Relaxed structures: P-3m1 Pr2O3(0001) on Fm-3m AgBr(111)

2 cells of Pr2O3(0001) on 2 of AgBr(111), with [11-20] along [1-10]; the film is strained by +4.5% and +4.5% in the plane and −6.5% along its normal. The learned potential PET-MAD placed the film on the substrate, for up to three pairs of terminations. DFT then relaxed up to 6 Å on each side of the interface, with the rest of the substrate held and the rest of the film rigid, and the same atoms of each slab alone.

The interface (14 Ag, 14 Br, 18 O and 12 Pr atoms), relaxed in r2SCAN+rVV10:
58
Lattice="-2.0293 3.5149 0 -6.0879 -3.5149 0 0 0 53.76" pbc="T T F"
Br -6.34 1.013 6.818
Ag -4.366 -0.189 8.28
Ag -8.034 0.036 8.495
Br -3.979 2.386 9.729
Br -6.092 -1.181 10.319
Ag -2.128 1.11 11.7
Ag -5.976 1.231 11.707
Br -4.059 0 13.391
Br 0 0 13.391
Ag -6.088 -1.172 15.048
Ag -2.029 -1.172 15.048
Br -4.059 -2.343 16.705
Br -2.029 1.172 16.705
Ag -4.059 0 18.362
Ag 0 0 18.362
Br -6.088 -1.172 20.018
Br -2.029 -1.172 20.018
Ag -4.059 -2.343 21.675
Ag -2.029 1.172 21.675
Br -4.059 0 23.332
Br 0 0 23.332
Ag -2.115 -1.219 24.942
Ag -6.042 -1.138 25.058
Br -4.093 -2.355 26.616
Br -2.179 1.09 26.665
Ag -0.017 -0.001 28.218
Ag -2.984 0.629 29
Br -6.069 -1.15 29.698
O -3.394 0.394 31.006
Pr -3.549 -2.039 31.877
Pr -1.609 1.425 32.139
O -5.665 -3.259 32.315
O -1.902 -1.088 33.249
O -5.128 -0.606 33.287
Pr -5.403 -3.109 34.723
Pr -3.545 0.307 34.779
O -1.407 1.542 35.054
O -3.514 -2.018 35.458
O -5.525 -3.179 37.172
O -3.496 0.336 37.172
Pr -3.497 -2.009 37.733
Pr -1.468 1.506 37.733
O -5.523 -0.836 39.105
O -1.464 -0.836 39.105
Pr -5.528 -3.181 40.473
Pr -3.498 0.334 40.473
O -3.498 -2.01 41.039
O -1.469 1.505 41.039
O -5.528 -3.179 42.838
O -3.499 0.336 42.838
Pr -3.497 -2.007 43.441
Pr -1.468 1.508 43.441
O -5.532 -0.838 44.834
O -1.474 -0.838 44.834
Pr -5.533 -3.178 46.296
Pr -3.503 0.337 46.296
O -3.503 -2.009 46.837
O -1.474 1.506 46.837

The strained slab of P-3m1 Pr2O3(0001) alone (18 O and 12 Pr atoms), relaxed in r2SCAN+rVV10:
30
Lattice="-2.0293 3.5149 0 -6.0879 -3.5149 0 0 0 28.8" pbc="T T F"
O -5.524 -3.177 6.694
O -3.604 0.264 7.337
Pr -1.446 1.546 7.38
Pr -3.67 -2.119 7.571
O -5.85 -1.004 8.769
O -3.254 2.777 8.903
Pr -5.592 -3.216 10.243
Pr -3.402 0.403 10.157
O -3.472 -1.988 10.583
O -1.49 1.487 10.88
O -5.528 -3.182 12.591
O -3.498 0.333 12.591
Pr -3.5 -2.012 13.152
Pr -1.471 1.503 13.152
O -5.525 -0.839 14.524
O -1.467 -0.839 14.524
Pr -5.531 -3.184 15.892
Pr -3.501 0.331 15.892
O -3.501 -2.013 16.457
O -1.472 1.502 16.457
O -5.531 -3.182 18.256
O -3.501 0.333 18.256
Pr -3.5 -2.01 18.859
Pr -1.47 1.505 18.859
O -5.535 -0.841 20.253
O -1.477 -0.841 20.253
Pr -5.535 -3.181 21.715
Pr -3.506 0.334 21.715
O -3.506 -2.012 22.256
O -1.477 1.503 22.256

The interface (14 Ag, 14 Br, 18 O and 12 Pr atoms), relaxed in r2SCAN+rVV10:
58
Lattice="-2.0293 3.5149 0 -6.0879 -3.5149 0 0 0 51.84" pbc="T T F"
Br -1.493 1.463 6.578
Ag -3.918 2.406 6.774
Br -6.11 1.139 6.953
Ag -4.09 -0.035 8.479
Ag -8.09 0.003 8.635
Br -2.027 -1.169 10.241
Br -6.088 -1.175 10.335
Ag -4.059 -2.343 11.951
Ag -2.029 1.172 11.951
Br -4.059 0 13.608
Br 0 0 13.608
Ag -6.088 -1.172 15.265
Ag -2.029 -1.172 15.265
Br -4.059 -2.343 16.922
Br -2.029 1.172 16.922
Ag -4.059 0 18.579
Ag 0 0 18.579
Br -6.088 -1.172 20.236
Br -2.029 -1.172 20.236
Ag -4.059 -2.343 21.892
Ag -2.029 1.172 21.892
Br -4.045 0.039 23.526
Br -0.096 -0.041 23.583
Ag -6.073 -1.188 25.053
Ag -3.862 2.334 25.434
Br -4.058 -2.289 26.671
Br -1.674 1.904 27.273
Ag -3.479 0.117 27.425
O -4.193 0.234 29.519
Pr -4.207 -2.123 30.237
O -0.273 0.205 30.423
Pr -2.338 1.363 30.429
O -2.529 -1.16 31.604
O -5.955 -0.741 31.698
Pr -6.127 -3.195 33.011
Pr -4.26 0.22 33.092
O -2.134 1.45 33.398
O -4.23 -2.104 33.745
O -4.208 0.255 35.455
O -0.149 0.255 35.455
Pr -4.21 -2.09 36.017
Pr -2.18 1.425 36.017
O -6.235 -0.917 37.389
O -2.176 -0.918 37.389
Pr -4.211 0.253 38.757
Pr -0.152 0.253 38.757
O -4.21 -2.091 39.322
O -2.181 1.424 39.322
O -4.211 0.254 41.121
O -0.152 0.255 41.121
Pr -4.209 -2.088 41.724
Pr -2.18 1.427 41.724
O -6.245 -0.919 43.117
O -2.186 -0.919 43.117
Pr -4.216 0.256 44.579
Pr -0.157 0.256 44.579
O -4.216 -2.09 45.121
O -2.186 1.424 45.121
